Relaxed point defects in MgAl2GeN4 (I-42m)

Each is one defect in a periodic cell, named by the atoms that it adds and removes. Nearby atoms may have rearranged, and its site needn't be the most stable one. Unless it was free, the lattice is the bulk crystal's, which may come from another functional.

Al in place of one Mg atom (Al41Ge20Mg19N80, charge +1), relaxed in r2SCAN:
160
Lattice="9.0028 4.5014 -8.7158 4.5014 -9.0028 -8.7158 -4.5014 9.0028 -8.7158" pbc="T T T"
N 7.953 3.453 -22.927
Mg 6.748 2.248 -21.775
Mg 6.752 6.751 -21.774
N 7.956 1.05 -20.636
N 5.544 3.446 -20.629
N 7.951 5.55 -20.629
N 5.547 7.955 -20.636
Al 6.754 -0.002 -19.609
Al 4.495 2.24 -19.607
Al 9.005 2.248 -19.602
Al 6.749 4.497 -19.603
Al 4.498 6.749 -19.61
Al 6.753 8.999 -19.613
N 7.807 -1.202 -18.58
N 5.7 1.197 -18.582
N 10.21 1.197 -18.577
N 3.268 3.269 -18.581
N 7.802 3.298 -18.578
N 5.695 5.698 -18.579
N 5.697 10.207 -18.583
Ge 11.266 -2.262 -17.453
Mg 4.508 -0.003 -17.432
Mg 9.016 -0.012 -17.427
Ge 2.241 2.24 -17.41
Ge 6.755 2.244 -17.432
Mg 4.492 4.49 -17.437
Ge 6.746 6.751 -17.431
Mg 4.499 8.997 -17.431
N 12.384 -3.382 -16.356
N 1.122 -1.119 -16.356
N 7.805 -3.299 -16.279
N 5.701 -1.203 -16.28
N 10.237 -1.235 -16.282
N 3.298 1.194 -16.28
N 7.808 1.192 -16.284
N 1.199 3.297 -16.277
N 5.7 3.296 -16.286
N 3.3 5.698 -16.284
N 7.8 5.703 -16.286
N 5.699 7.805 -16.281
N 3.304 10.208 -16.277
Al 6.756 -0.004 -15.253
Al 9.008 2.247 -15.261
Al 4.506 2.25 -15.251
Al 6.751 4.501 -15.261
Al 4.5 6.751 -15.254
Al 6.742 9.01 -15.256
Al 11.259 -4.518 -15.244
Al 9.009 -2.259 -15.249
Al 4.498 -2.243 -15.249
Al 2.248 0.017 -15.243
Al 0.019 2.244 -15.245
Al 2.257 4.503 -15.246
Al 2.246 9.001 -15.246
Al 4.484 11.26 -15.245
N 5.546 -3.45 -14.222
N 10.073 -3.454 -14.228
N 7.961 -1.052 -14.223
N 3.433 -1.047 -14.228
N 1.052 1.049 -14.211
N 5.551 1.044 -14.227
N 10.059 1.041 -14.234
N -1.048 3.428 -14.231
N 3.457 3.447 -14.217
N 7.955 3.448 -14.234
N 1.049 5.548 -14.224
N 5.553 5.549 -14.227
N 3.454 7.957 -14.224
N 1.047 10.057 -14.216
N 5.552 10.077 -14.232
Ge 4.499 -4.506 -13.074
Ge 9.008 -4.506 -13.073
Mg 6.753 -2.251 -13.073
Mg 2.253 -2.25 -13.059
Ge 0.001 -0.001 -13.054
Ge 4.498 0.004 -13.072
Ge 9.008 0.004 -13.075
Mg 6.754 2.25 -13.089
Mg 2.256 2.254 -13.059
Ge 0.002 4.493 -13.076
Ge 4.511 4.503 -13.071
Mg 2.252 6.752 -13.074
Mg 6.75 6.757 -13.089
Ge -0.008 9.001 -13.071
Ge 4.501 9.012 -13.077
N 5.55 -5.571 -11.919
N 3.458 -3.453 -11.92
N 7.952 -3.459 -11.924
N 1.054 -1.049 -11.913
N 5.554 -1.043 -11.924
N 3.461 1.055 -11.913
N 7.956 1.069 -11.919
N 1.048 3.451 -11.92
N 5.576 3.452 -11.915
N -1.053 5.547 -11.93
N 3.456 5.549 -11.924
N 7.955 5.553 -11.936
N 1.047 7.955 -11.923
N 5.556 7.957 -11.931
N -1.073 10.052 -11.915
Al 4.486 -6.756 -10.903
Al 2.252 -4.498 -10.897
Al 6.745 -4.507 -10.898
Al 4.507 -2.249 -10.894
Al 2.256 0.004 -10.886
Al 6.761 0.005 -10.898
Al 0 2.253 -10.886
Al 4.51 2.262 -10.891
Al 9.02 2.254 -10.904
Al 2.25 4.503 -10.893
Al 6.76 4.519 -10.903
Al 0.002 6.747 -10.901
Al 4.501 6.757 -10.901
Al -2.257 8.985 -10.903
N 3.308 -5.705 -9.867
N 5.706 -3.303 -9.867
N 3.31 -1.197 -9.863
N 7.801 -1.199 -9.868
N 1.203 1.204 -9.861
N 5.737 1.232 -9.865
N -1.205 3.304 -9.861
N 3.305 3.304 -9.866
N 1.198 5.704 -9.863
N 5.707 5.699 -9.87
N -1.204 7.805 -9.87
N 5.622 -7.882 -9.791
N 7.885 3.381 -9.792
Mg 4.505 -4.496 -8.715
Ge 2.258 -2.25 -8.715
Ge 6.753 -2.251 -8.716
Mg 0.001 0 -8.716
Mg 4.513 0.012 -8.721
Ge 2.251 2.257 -8.715
Ge 6.764 2.262 -8.695
Mg -0.011 4.513 -8.71
Mg 4.497 4.504 -8.716
Ge -2.261 6.762 -8.737
Ge 2.252 6.752 -8.715
N 3.305 -3.304 -7.565
N 1.205 -1.202 -7.57
N 5.704 -1.197 -7.568
N 3.305 1.205 -7.569
N 1.197 3.309 -7.568
N 5.707 3.306 -7.564
N -1.232 5.737 -7.565
Al 2.263 -4.509 -6.54
Al 4.504 -2.25 -6.538
Al 2.253 0 -6.544
Al -0.003 2.254 -6.544
Al 4.499 2.25 -6.535
Al 2.249 4.505 -6.537
N 3.452 -1.048 -5.511
N 1.05 1.053 -5.518
N -1.054 3.46 -5.518
N 3.454 3.456 -5.511
Mg 2.254 -2.255 -4.373
Ge 0.001 0 -4.377
Mg 2.251 2.252 -4.373
N 1.05 -1.051 -3.22
Al 0.001 0 0

Ge in place of one Al atom (Al39Ge21Mg20N80, charge +1), relaxed in r2SCAN:
160
Lattice="9.0028 4.5014 -8.7158 4.5014 -9.0028 -8.7158 -4.5014 9.0028 -8.7158" pbc="T T T"
N 7.955 3.457 -22.937
Mg 6.747 2.244 -21.784
Ge 8.981 4.489 -21.765
Mg 6.729 6.743 -21.765
N 7.954 1.05 -20.639
N 5.55 3.452 -20.637
N 7.949 5.556 -20.636
N 5.549 7.954 -20.637
Al 6.752 0 -19.61
Al 4.501 2.249 -19.61
Al 9.001 2.25 -19.61
Al 6.746 4.499 -19.601
Al 4.497 6.752 -19.606
Al 6.749 8.999 -19.606
N 7.802 -1.202 -18.58
N 5.702 1.202 -18.58
N 10.204 1.202 -18.582
N 3.294 3.304 -18.573
N 7.804 3.303 -18.581
N 5.7 5.703 -18.58
N 5.702 10.202 -18.581
Ge 11.242 -2.229 -17.453
Ge 2.262 2.229 -17.453
Mg 4.508 -0.004 -17.436
Mg 8.996 0.004 -17.436
Ge 6.754 2.25 -17.43
Mg 4.505 4.504 -17.429
Ge 6.751 6.752 -17.428
Mg 4.501 9.002 -17.429
N 7.803 -3.3 -16.282
N 12.316 -3.301 -16.286
N 1.198 -1.197 -16.28
N 5.7 -1.2 -16.28
N 10.209 -1.202 -16.282
N 3.294 1.203 -16.282
N 7.804 1.2 -16.28
N 1.188 3.3 -16.286
N 5.701 3.3 -16.282
N 3.295 5.697 -16.282
N 7.801 5.702 -16.28
N 5.7 7.8 -16.28
N 3.301 10.205 -16.279
Al 4.5 -2.251 -15.253
Al 8.998 -2.252 -15.253
Al 2.265 -0.016 -15.268
Al 6.752 0 -15.254
Al 11.239 0.016 -15.268
Ge 0 2.25 -15.252
Al 4.506 2.252 -15.253
Al 9.004 2.251 -15.253
Al 6.753 4.499 -15.252
Al 4.502 6.751 -15.251
Al 2.251 9.003 -15.251
Al 6.75 9.001 -15.252
Al 4.503 11.248 -15.251
Al 11.238 -4.517 -15.236
Al 2.266 4.517 -15.236
N 5.549 -3.449 -14.224
N 10.057 -3.449 -14.224
N 7.954 -1.05 -14.225
N 3.446 -1.045 -14.222
N 10.058 1.045 -14.222
N 1.049 1.062 -14.218
N 5.55 1.05 -14.225
N -1.049 3.439 -14.218
N 3.447 3.449 -14.224
N 7.955 3.449 -14.224
N 1.048 5.546 -14.221
N 5.549 5.548 -14.224
N 3.451 7.951 -14.224
N 1.05 10.054 -14.224
N 5.551 10.054 -14.222
Ge 4.501 -4.501 -13.076
Ge 9 -4.502 -13.07
Mg 2.253 -2.255 -13.075
Mg 6.751 -2.25 -13.075
Ge 4.504 0.002 -13.073
Ge 9 -0.002 -13.073
Mg 6.753 2.251 -13.075
Ge 4.505 4.502 -13.07
Mg 2.255 6.759 -13.068
Mg 6.752 6.752 -13.078
Ge 0 9.005 -13.074
Ge 4.501 9.001 -13.073
Mg 2.273 2.26 -13.049
Ge 0.022 4.514 -13.049
N 5.552 -5.552 -11.925
N 7.951 -3.451 -11.923
N 3.452 -3.449 -11.924
N 1.053 -1.044 -11.93
N 5.552 -1.049 -11.926
N 3.453 1.049 -11.922
N 7.951 1.048 -11.926
N 1.054 3.447 -11.92
N 5.552 3.451 -11.923
N -1.053 5.545 -11.93
N 3.452 5.551 -11.922
N 7.951 5.551 -11.925
N 1.048 7.953 -11.923
N 5.553 7.95 -11.923
N -1.052 10.055 -11.923
Al 4.501 -6.753 -10.906
Al 2.248 -4.496 -10.903
Al 6.749 -4.498 -10.898
Al 4.501 -2.246 -10.898
Al 2.254 0.004 -10.89
Al 6.752 0 -10.894
Al 9.003 2.246 -10.898
Al 0 2.25 -10.882
Al 4.505 2.25 -10.89
Al 2.257 4.504 -10.885
Al 6.755 4.498 -10.898
Al 0.002 6.752 -10.894
Al 4.501 6.754 -10.894
Al -2.248 8.996 -10.903
N 5.698 -7.806 -9.868
N 3.305 -5.699 -9.868
N 5.703 -3.298 -9.867
N 3.301 -1.199 -9.865
N 7.801 -1.2 -9.863
N 1.2 1.2 -9.863
N 5.703 1.2 -9.863
N -1.2 3.302 -9.863
N 3.303 3.299 -9.864
N 7.801 3.298 -9.866
N 1.199 5.7 -9.865
N 5.708 5.699 -9.858
N -1.202 7.801 -9.867
Mg 4.491 -4.478 -8.74
Ge 2.25 -2.247 -8.718
Ge 6.75 -2.248 -8.715
Mg 0 0 -8.71
Mg 4.501 0.001 -8.713
Ge 6.754 2.248 -8.715
Ge 2.251 2.251 -8.712
Mg -0.001 4.502 -8.71
Mg 4.497 4.499 -8.713
Mg 9.013 4.479 -8.74
Ge -2.25 6.748 -8.718
Ge 2.248 6.753 -8.714
N 3.303 -3.304 -7.564
N 1.204 -1.202 -7.564
N 5.701 -1.202 -7.563
N 3.303 1.203 -7.564
N 1.201 3.301 -7.564
N 5.707 3.306 -7.566
N -1.205 5.704 -7.564
Al 4.5 -2.245 -6.535
Al 2.253 0.002 -6.536
Al 0 2.251 -6.536
Al 4.501 2.252 -6.535
Al 2.249 4.504 -6.536
N 3.452 -1.051 -5.506
N 1.05 1.049 -5.508
N -1.05 3.452 -5.508
N 3.453 3.455 -5.508
Mg 2.249 -2.247 -4.359
Ge 0 -0.001 -4.36
Mg 2.251 2.251 -4.363
N 1.049 -1.052 -3.208

Mg in place of one Al atom (Al39Ge20Mg21N80, charge -1), relaxed in r2SCAN:
160
Lattice="9.0028 4.5014 -8.7158 4.5014 -9.0028 -8.7158 -4.5014 9.0028 -8.7158" pbc="T T T"
N 7.95 3.443 -22.942
Mg 6.757 2.25 -21.799
Mg 6.753 6.755 -21.791
N 7.949 1.049 -20.639
N 5.561 3.447 -20.649
N 7.957 5.542 -20.643
N 5.542 7.959 -20.632
Al 6.752 -0.001 -19.611
Al 11.253 -0.005 -19.603
Al 4.512 2.248 -19.624
Al 9 2.239 -19.598
Al 6.757 4.5 -19.619
Al 4.5 6.756 -19.612
N 7.801 -1.198 -18.584
N 5.702 1.196 -18.584
N 10.199 1.19 -18.573
N 3.328 3.296 -18.611
N 7.797 3.297 -18.58
N 5.703 5.701 -18.586
N 5.701 10.207 -18.581
Ge 11.235 -2.273 -17.434
Mg 4.501 0.004 -17.424
Mg 9.002 -0.005 -17.424
Ge 2.267 2.272 -17.433
Ge 6.743 2.253 -17.432
Mg 4.495 4.502 -17.437
Mg 8.999 4.504 -17.442
Ge 2.254 6.753 -17.432
Ge 6.752 6.754 -17.438
Mg 4.503 9.006 -17.434
N 12.216 -3.389 -16.357
N 1.286 3.387 -16.356
N 7.805 -3.307 -16.281
N 1.206 -1.207 -16.286
N 5.709 -1.204 -16.284
N 10.194 -1.198 -16.28
N 3.309 1.198 -16.281
N 7.794 1.203 -16.284
N 5.698 3.306 -16.281
N 3.324 5.728 -16.283
N 7.802 5.703 -16.285
N 5.711 7.811 -16.285
N 3.302 10.202 -16.283
Al 11.241 -4.517 -15.267
Al 4.516 -2.262 -15.255
Al 9.008 -2.253 -15.252
Al 6.752 -0.001 -15.251
Mg -0.001 2.25 -15.253
Al 4.495 2.251 -15.251
Al 8.987 2.261 -15.254
Al 2.262 4.515 -15.267
Al 6.746 4.509 -15.253
Al 4.511 6.766 -15.252
Al 2.25 9.003 -15.257
Al 4.503 11.26 -15.256
Al 2.265 -0.013 -15.24
Al 11.239 0.011 -15.239
N 5.561 -3.462 -14.222
N 10.046 -3.458 -14.221
N 3.478 -1.075 -14.225
N 7.951 -1.052 -14.224
N 1.138 0.963 -14.15
N 5.552 1.051 -14.224
N 10.025 1.074 -14.224
N 3.457 3.456 -14.221
N 7.942 3.46 -14.222
N 1.052 5.559 -14.226
N 5.554 5.562 -14.22
N 3.453 7.96 -14.223
N 1.047 10.045 -14.223
N 5.557 10.056 -14.226
N -1.139 3.537 -14.15
Ge 4.504 -4.503 -13.069
Ge 9.004 -4.506 -13.075
Mg 6.755 -2.253 -13.073
Mg 2.252 -2.246 -13.07
Ge 0.022 -0.017 -13.073
Ge 4.503 -0.005 -13.075
Ge 9 0.003 -13.075
Mg 2.249 2.247 -13.075
Mg 6.748 2.252 -13.073
Ge -0.023 4.518 -13.073
Ge 4.498 4.504 -13.075
Ge 8.999 4.502 -13.069
Mg 2.245 6.752 -13.083
Mg 6.754 6.754 -13.065
Ge -0.003 8.994 -13.075
Ge 4.503 9.01 -13.075
N 5.55 -5.553 -11.918
N 3.451 -3.454 -11.921
N 7.956 -3.451 -11.925
N 1.046 -1.079 -11.896
N 5.555 -1.053 -11.925
N 3.459 1.042 -11.916
N 7.948 1.052 -11.924
N 5.547 3.45 -11.925
N 1.044 3.459 -11.926
N -1.048 5.579 -11.896
N 3.441 5.555 -11.934
N 7.953 5.551 -11.918
N 1.053 7.953 -11.923
N 5.548 7.957 -11.927
N -1.048 10.047 -11.927
Al 4.501 -6.753 -10.88
Al 6.76 -4.505 -10.892
Al 4.505 -2.251 -10.895
Al 2.248 -0.009 -10.899
Al 6.751 -0.001 -10.896
Al -0.001 2.25 -10.911
Al 4.501 2.246 -10.896
Al 8.998 2.25 -10.895
Al -2.249 4.509 -10.898
Al 2.245 4.501 -10.904
Al 6.743 4.503 -10.892
Al 0.001 6.762 -10.883
Al 4.49 6.754 -10.908
Al -2.251 9.008 -10.887
N 5.71 -7.798 -9.864
N 3.291 -5.707 -9.864
N 5.708 -3.293 -9.875
N 3.301 -1.205 -9.866
N 7.803 -1.197 -9.867
N 1.199 1.2 -9.873
N 5.699 1.196 -9.867
N -1.201 3.299 -9.873
N 3.298 3.3 -9.87
N 7.795 3.292 -9.875
N 1.205 5.704 -9.864
N 5.673 5.705 -9.896
N -1.197 7.811 -9.858
Mg 4.504 -4.504 -8.716
Ge 2.247 -2.253 -8.716
Mg 4.498 -0.004 -8.719
Ge 2.249 2.247 -8.723
Ge 6.747 2.248 -8.717
Mg 0.002 4.498 -8.726
Mg 4.506 4.499 -8.721
Mg 8.998 4.502 -8.716
Ge 2.258 6.748 -8.716
Ge -2.247 6.753 -8.716
N 3.294 -3.296 -7.57
N 1.189 -1.198 -7.571
N 5.7 -1.2 -7.568
N 3.29 1.19 -7.569
N 1.2 3.298 -7.57
N 5.677 3.273 -7.567
N -1.19 5.698 -7.57
Al 4.5 -2.258 -6.54
Al 2.242 -0.006 -6.538
Al -0.001 2.25 -6.538
Al 4.49 2.235 -6.537
Al -2.243 4.506 -6.538
Al 2.256 4.493 -6.538
N 3.445 -1.054 -5.511
N 1.048 1.05 -5.506
N -1.049 3.45 -5.505
N 3.447 3.44 -5.505
Mg 2.249 -2.256 -4.354
Mg 2.247 2.248 -4.349
N 1.049 -1.049 -3.205
